Relaxed structures: Fm-3m CaS(100) on R-3m CaUO4(01-12)

3 cells of CaS(100) on 2 of CaUO4(01-12), with [011] along [2-1-10]; the film is strained by +4.3% and −4.0% in the plane and +0.1% along its normal. The learned potential PET-MAD placed the film on the substrate, for up to three pairs of terminations. DFT then relaxed up to 6 Å on each side of the interface, with the rest of the substrate held and the rest of the film rigid, and the same atoms of each slab alone.

The interface (33 Ca, 48 O, 21 S and 12 U atoms), relaxed in r2SCAN+rVV10:
114
Lattice="3.8572 0 0 0 12.572 0 0 0 50.4" pbc="T T F"
O 1.937 2.618 6.767
O 1.937 8.904 6.767
O 3.853 5.2 6.876
O 3.853 11.486 6.876
Ca 1.928 0.322 7.646
Ca 1.928 6.608 7.646
U 3.85 3.437 7.656
U 3.85 9.723 7.656
O 0.003 1.591 8.343
O 0.003 7.877 8.343
O 1.924 4.394 8.518
O 1.924 10.68 8.518
O 3.855 3.753 9.938
O 3.855 10.039 9.938
O 1.927 0.228 10.057
O 1.927 6.514 10.057
Ca 3.855 1.531 10.779
U 1.925 4.672 10.762
Ca 3.855 7.817 10.779
U 1.925 10.958 10.762
O 1.927 2.833 11.478
O 1.927 9.119 11.478
O 0 5.576 11.618
O 0 11.862 11.618
O 1.929 4.998 13.028
O 1.929 11.284 13.028
O 0 1.436 13.187
O 0 7.722 13.187
Ca 1.929 2.736 13.885
U 0 5.879 13.885
Ca 1.929 9.022 13.885
U 0 12.165 13.885
O 0 4.035 14.583
O 0 10.321 14.583
O 1.929 0.473 14.742
O 1.929 6.759 14.742
O 0 6.182 16.152
O 0 12.468 16.152
O 1.929 2.619 16.31
O 1.929 8.905 16.31
U 1.929 0.776 17.009
Ca 0 3.919 17.009
U 1.929 7.062 17.009
Ca 0 10.205 17.009
O 1.929 5.219 17.707
O 1.929 11.505 17.707
O 0 1.657 17.866
O 0 7.942 17.866
O 1.935 1.076 19.248
O 1.929 7.354 19.313
O 0.018 3.844 19.391
O 3.817 10.062 19.474
U 0.014 1.986 20.073
Ca 1.942 5.127 20.139
Ca 1.927 11.372 20.137
U 3.823 8.241 20.203
O 0.022 0.122 20.773
O 1.956 2.899 20.908
O 0.008 6.425 20.945
O 1.845 9.073 21.064
O 0.029 2.305 22.257
O 2.101 11.239 22.513
O 2.015 4.985 22.636
O 3.743 8.592 22.588
Ca 0.074 0.007 23.095
U 1.999 3.088 23.17
Ca 3.851 6.231 23.41
U 1.924 9.488 23.408
O 1.965 1.247 23.638
O 0.272 3.715 24.246
O 1.74 7.682 24.195
O 0.361 10.541 24.262
S 2.599 1.208 26.55
S 2.628 5.491 26.468
Ca 0.593 3.351 26.56
Ca 0.748 7.553 26.601
S 2.554 9.615 26.573
Ca 0.639 11.647 26.567
Ca 2.598 1.24 29.361
S 0.674 3.352 29.375
Ca 2.607 5.436 29.355
S 0.675 7.531 29.385
Ca 2.595 9.628 29.399
S 0.665 11.707 29.381
S 2.604 1.245 32.207
Ca 0.675 3.34 32.207
S 2.604 5.436 32.207
Ca 0.675 7.531 32.207
S 2.604 9.626 32.207
Ca 0.675 11.722 32.207
Ca 2.604 1.245 35.051
S 0.675 3.34 35.051
Ca 2.604 5.436 35.051
S 0.675 7.531 35.051
Ca 2.604 9.626 35.051
S 0.675 11.722 35.051
S 2.604 1.245 37.895
Ca 0.675 3.34 37.895
S 2.604 5.436 37.895
Ca 0.675 7.531 37.895
S 2.604 9.626 37.895
Ca 0.675 11.722 37.895
Ca 2.607 1.244 40.747
S 0.676 3.339 40.711
Ca 2.607 5.434 40.747
S 0.676 7.53 40.711
Ca 2.607 9.625 40.747
S 0.676 11.72 40.711
Ca 0.68 3.337 43.498
Ca 0.68 7.528 43.498
Ca 0.68 11.718 43.498
S 2.608 1.243 43.582
S 2.608 5.433 43.582
S 2.608 9.624 43.582

The strained slab of Fm-3m CaS(100) alone (21 Ca and 21 S atoms), relaxed in r2SCAN+rVV10:
42
Lattice="3.8572 0 0 0 12.572 0 0 0 30.24" pbc="T T F"
S 2.688 1.248 6.587
S 2.688 5.439 6.587
S 2.688 9.629 6.587
Ca 0.76 3.343 6.682
Ca 0.76 7.534 6.682
Ca 0.76 11.725 6.682
Ca 2.687 1.249 9.431
Ca 2.688 5.439 9.431
Ca 2.688 9.63 9.431
S 0.759 3.344 9.454
S 0.759 7.535 9.454
S 0.759 11.725 9.454
S 2.687 1.25 12.277
Ca 0.758 3.345 12.277
S 2.687 5.441 12.277
Ca 0.758 7.536 12.277
S 2.687 9.631 12.277
Ca 0.758 11.727 12.277
Ca 2.687 1.25 15.121
S 0.758 3.345 15.121
Ca 2.687 5.441 15.121
S 0.758 7.536 15.121
Ca 2.687 9.631 15.121
S 0.758 11.727 15.121
S 2.687 1.25 17.965
Ca 0.758 3.345 17.965
S 2.687 5.441 17.965
Ca 0.758 7.536 17.965
S 2.687 9.631 17.965
Ca 0.758 11.727 17.965
Ca 2.69 1.249 20.817
S 0.759 3.344 20.781
Ca 2.69 5.44 20.817
S 0.759 7.535 20.781
Ca 2.69 9.63 20.817
S 0.759 11.726 20.781
Ca 0.762 3.342 23.568
Ca 0.762 7.533 23.568
Ca 0.762 11.723 23.568
S 2.691 1.248 23.652
S 2.691 5.438 23.652
S 2.691 9.629 23.652
